Relaxed surfaces of ZrSc4N5 (I4/mmm)

Miller indices refer to the conventional cell with roughly a = 3.2 Å, c = 22.6 Å. A slab's termination, or an adsorbate's site, needn't be the most stable one. Unless it was free, the lattice is the bulk crystal's, which may come from another functional.

A (110) slab with O added as an adsorbate (40 N, 1 O, 32 Sc and 8 Zr atoms), relaxed in r2SCAN with the first 40 atoms held:
81
Lattice="9.034 0 0 -2.2585 11.2727 0 0 0 21.7755" pbc="T T F"
N 2.258 0 6.244
N 6.775 0 6.244
Zr 0 0 6.339
Zr 4.517 0 6.339
N 0 2.24 6.284
N 4.517 2.24 6.284
Sc 2.258 2.308 6.32
Sc 6.775 2.308 6.32
Sc 0 4.531 6.331
N 2.258 4.51 6.295
Sc 4.517 4.531 6.331
N 6.775 4.51 6.295
Sc 2.258 6.742 6.331
Sc 6.775 6.742 6.331
N 0 6.763 6.295
N 4.517 6.763 6.295
Sc 0 8.964 6.32
N 2.258 9.033 6.284
Sc 4.517 8.964 6.32
N 6.775 9.033 6.284
N 0 0 8.454
Zr 2.258 0 8.536
N 4.517 0 8.454
Zr 6.775 0 8.536
Sc 0 2.304 8.515
N 2.258 2.261 8.491
Sc 4.517 2.304 8.515
N 6.775 2.261 8.491
N 0 4.513 8.495
Sc 2.258 4.522 8.514
N 4.517 4.513 8.495
Sc 6.775 4.522 8.514
Sc 0 6.751 8.514
N 2.258 6.76 8.495
Sc 4.517 6.751 8.514
N 6.775 6.76 8.495
N 0 9.012 8.491
Sc 2.258 8.969 8.515
N 4.517 9.012 8.491
Sc 6.775 8.969 8.515
N 2.258 0 10.729
Zr 0.037 0 10.779
Zr 4.479 0 10.779
N 6.775 0 10.841
N 0.003 2.246 10.788
N 4.514 2.247 10.788
Sc 2.259 2.273 10.811
Sc 6.776 2.302 10.771
Sc 0.004 4.522 10.767
N 2.258 4.512 10.773
Sc 4.513 4.522 10.764
N 6.775 4.51 10.777
N 0 6.761 10.773
Sc 2.254 6.75 10.767
N 4.517 6.763 10.777
Sc 6.779 6.75 10.764
Sc 0 9 10.811
N 2.255 9.026 10.788
Sc 4.517 8.971 10.77
N 6.778 9.026 10.788
Sc 6.776 4.529 12.949
Sc 4.516 6.743 12.949
N 4.554 0 12.985
Zr 6.775 0 12.957
N 8.996 -0.001 12.986
N 6.775 2.24 12.989
Sc 0.01 2.312 12.984
N 2.259 2.3 12.976
Sc 4.507 2.313 12.984
N -0.006 4.507 12.965
Sc 2.258 4.52 12.957
N 4.522 4.512 12.966
Sc 0 6.752 12.957
N 2.264 6.765 12.965
N 6.77 6.761 12.966
N -0.001 8.973 12.977
Sc 2.248 8.961 12.985
N 4.517 9.032 12.989
Sc 6.786 8.96 12.984
Zr 2.259 0 13.499
O 2.262 0.003 15.285

A (110) slab with O added as an adsorbate (40 N, 1 O, 32 Sc and 8 Zr atoms), relaxed in r2SCAN with the first 40 atoms held:
81
Lattice="9.034 0 0 -2.2585 11.2727 0 0 0 21.7755" pbc="T T F"
N 2.258 0 6.244
N 6.775 0 6.244
Zr 0 0 6.339
Zr 4.517 0 6.339
N 0 2.24 6.284
N 4.517 2.24 6.284
Sc 2.258 2.308 6.32
Sc 6.775 2.308 6.32
Sc 0 4.531 6.331
N 2.258 4.51 6.295
Sc 4.517 4.531 6.331
N 6.775 4.51 6.295
Sc 2.258 6.742 6.331
Sc 6.775 6.742 6.331
N 0 6.763 6.295
N 4.517 6.763 6.295
Sc 0 8.964 6.32
N 2.258 9.033 6.284
Sc 4.517 8.964 6.32
N 6.775 9.033 6.284
N 0 0 8.454
Zr 2.258 0 8.536
N 4.517 0 8.454
Zr 6.775 0 8.536
Sc 0 2.304 8.515
N 2.258 2.261 8.491
Sc 4.517 2.304 8.515
N 6.775 2.261 8.491
N 0 4.513 8.495
Sc 2.258 4.522 8.514
N 4.517 4.513 8.495
Sc 6.775 4.522 8.514
Sc 0 6.751 8.514
N 2.258 6.76 8.495
Sc 4.517 6.751 8.514
N 6.775 6.76 8.495
N 0 9.012 8.491
Sc 2.258 8.969 8.515
N 4.517 9.012 8.491
Sc 6.775 8.969 8.515
N 2.248 9.035 10.749
N 0.015 2.241 10.787
Sc 2.269 2.279 10.804
N 4.519 2.265 10.764
Sc 6.788 2.311 10.759
Sc 0.011 4.522 10.764
N 2.259 4.51 10.789
Sc 4.507 4.53 10.766
N 6.775 4.51 10.773
N 0.002 6.742 10.757
Sc 6.765 6.749 10.755
Sc 2.25 6.782 10.797
N 4.5 6.771 10.79
Sc 0.015 8.973 10.781
Sc 4.485 8.968 10.792
N 6.749 9.02 10.76
Zr 2.242 11.246 10.775
Zr -2.213 11.261 10.758
N 0.017 11.263 10.815
N 4.536 11.27 10.821
N -0.114 8.904 12.843
Zr 6.796 0.003 12.939
N 4.639 0.119 12.868
Sc 4.533 2.313 12.95
Sc 6.777 4.532 12.944
Sc -0.016 6.746 12.935
Sc 6.777 8.943 12.945
N 2.281 2.231 13.021
N 6.801 2.246 12.978
Sc 0.027 2.296 12.972
N 0.002 4.491 12.966
Sc 2.258 4.533 12.967
N 4.516 4.52 12.967
N 6.75 6.745 12.961
N 2.238 6.774 13.015
Sc 4.493 6.76 12.968
N 4.492 9.057 13.022
N -2.226 11.26 13.035
Sc 2.142 9.052 13.285
Zr 0.083 11.181 13.285
O 1.047 10.233 14.671

A (110) slab (40 N, 32 Sc and 8 Zr atoms), relaxed in r2SCAN with the first 40 atoms held:
80
Lattice="9.034 0 0 -2.2585 11.2727 0 0 0 21.7755" pbc="T T F"
N 2.258 0 6.244
N 6.775 0 6.244
Zr 0 0 6.339
Zr 4.517 0 6.339
N 0 2.24 6.284
N 4.517 2.24 6.284
Sc 2.258 2.308 6.32
Sc 6.775 2.308 6.32
Sc 0 4.531 6.331
N 2.258 4.51 6.295
Sc 4.517 4.531 6.331
N 6.775 4.51 6.295
Sc 2.258 6.742 6.331
Sc 6.775 6.742 6.331
N 0 6.763 6.295
N 4.517 6.763 6.295
Sc 0 8.964 6.32
N 2.258 9.033 6.284
Sc 4.517 8.964 6.32
N 6.775 9.033 6.284
N 0 0 8.454
Zr 2.258 0 8.536
N 4.517 0 8.454
Zr 6.775 0 8.536
Sc 0 2.304 8.515
N 2.258 2.261 8.491
Sc 4.517 2.304 8.515
N 6.775 2.261 8.491
N 0 4.513 8.495
Sc 2.258 4.522 8.514
N 4.517 4.513 8.495
Sc 6.775 4.522 8.514
Sc 0 6.751 8.514
N 2.258 6.76 8.495
Sc 4.517 6.751 8.514
N 6.775 6.76 8.495
N 0 9.012 8.491
Sc 2.258 8.969 8.515
N 4.517 9.012 8.491
Sc 6.775 8.969 8.515
Zr 0 0 10.743
Zr 4.517 0 10.743
N 2.258 0 10.816
N 6.775 0 10.816
N 0 2.264 10.784
Sc 2.258 2.305 10.757
N 4.517 2.264 10.784
Sc 6.775 2.305 10.757
Sc 0 4.522 10.757
N 2.258 4.513 10.781
Sc 4.517 4.522 10.757
N 6.775 4.514 10.781
N 0 6.759 10.781
Sc 2.258 6.751 10.757
N 4.517 6.759 10.781
Sc 6.776 6.751 10.757
Sc 0 8.968 10.757
N 2.258 9.009 10.784
Sc 4.517 8.968 10.757
N 6.775 9.009 10.784
Zr 2.258 0 12.94
Zr 6.775 0 12.94
Sc 2.258 4.533 12.943
Sc 6.775 4.533 12.942
Sc 0 6.74 12.943
Sc 4.517 6.74 12.942
N 0 0 13.019
N 4.517 0 13.019
N 2.259 2.237 12.996
N 6.776 2.237 12.996
Sc 0 2.315 12.952
Sc 4.517 2.314 12.952
N 0 4.51 12.982
N 4.517 4.51 12.982
N 2.258 6.763 12.982
N 6.775 6.762 12.982
N 0 9.036 12.996
Sc 2.259 8.958 12.952
N 4.517 9.036 12.996
Sc 6.775 8.958 12.951
